Relaxed structures: Fm-3m SrO(100) on Cmc21 Bi2SiO5(110)

6 cells of SrO(100) on 2 of Bi2SiO5(110), with [001] along [001]; the film is strained by +4.2% and +3.1% in the plane and −1.6% along its normal. The learned potential PET-MAD placed the film on the substrate, for up to three pairs of terminations. DFT then relaxed up to 6 Å on each side of the interface, with the rest of the substrate held and the rest of the film rigid, and the same atoms of each slab alone.

The strained slab of Fm-3m SrO(100) alone (42 O and 42 Sr atoms), relaxed in r2SCAN+rVV10:
84
Lattice="5.3101 0 0 0 16.0916 0 0 0 28.8" pbc="T T F"
Sr 1.526 3.208 6.85
Sr 1.526 8.571 6.85
O 1.528 0.514 6.899
Sr 4.181 0.525 6.85
O 4.182 3.197 6.899
O 1.526 5.878 6.899
Sr 4.181 5.889 6.85
O 4.181 8.56 6.899
O 1.527 11.242 6.899
Sr 4.181 11.253 6.85
Sr 1.526 13.935 6.85
O 4.182 13.925 6.899
Sr 1.527 0.525 9.339
O 4.182 0.523 9.315
O 1.526 3.205 9.316
Sr 4.182 3.206 9.34
Sr 1.526 5.888 9.34
O 4.181 5.887 9.316
O 1.527 8.569 9.316
Sr 4.181 8.57 9.339
Sr 1.526 11.251 9.34
O 4.182 11.251 9.315
O 1.527 13.932 9.315
Sr 4.182 13.934 9.339
O 1.527 0.525 11.868
Sr 4.182 0.525 11.868
Sr 1.527 3.207 11.868
O 4.182 3.207 11.868
O 1.527 5.889 11.868
Sr 4.182 5.889 11.868
Sr 1.527 8.571 11.868
O 4.182 8.571 11.868
O 1.527 11.253 11.868
Sr 4.182 11.253 11.868
Sr 1.527 13.935 11.868
O 4.182 13.935 11.868
Sr 1.527 0.525 14.401
O 4.182 0.525 14.401
O 1.527 3.207 14.401
Sr 4.182 3.207 14.401
Sr 1.527 5.889 14.401
O 4.182 5.889 14.401
O 1.527 8.571 14.401
Sr 4.182 8.571 14.401
Sr 1.527 11.253 14.401
O 4.182 11.253 14.401
O 1.527 13.935 14.401
Sr 4.182 13.935 14.401
O 1.527 0.525 16.933
Sr 4.182 0.525 16.933
Sr 1.527 3.207 16.933
O 4.182 3.207 16.933
O 1.527 5.889 16.933
Sr 4.182 5.889 16.933
Sr 1.527 8.571 16.933
O 4.182 8.571 16.933
O 1.527 11.253 16.933
Sr 4.182 11.253 16.933
Sr 1.527 13.935 16.933
O 4.182 13.935 16.933
Sr 1.53 0.528 19.47
O 4.177 0.52 19.477
O 1.522 3.202 19.477
Sr 4.185 3.21 19.47
Sr 1.53 5.892 19.47
O 4.177 5.884 19.477
O 1.522 8.566 19.477
Sr 4.185 8.574 19.47
O 4.177 11.248 19.477
Sr 1.53 11.256 19.47
O 1.522 13.93 19.477
Sr 4.185 13.938 19.47
O 1.525 0.513 21.912
O 4.18 3.195 21.912
O 1.525 5.876 21.912
O 4.18 8.558 21.912
O 1.525 11.24 21.912
O 4.18 13.922 21.912
Sr 4.18 0.524 21.963
Sr 1.525 3.206 21.963
Sr 4.18 5.888 21.963
Sr 1.525 8.57 21.963
Sr 4.18 11.252 21.963
Sr 1.525 13.934 21.963
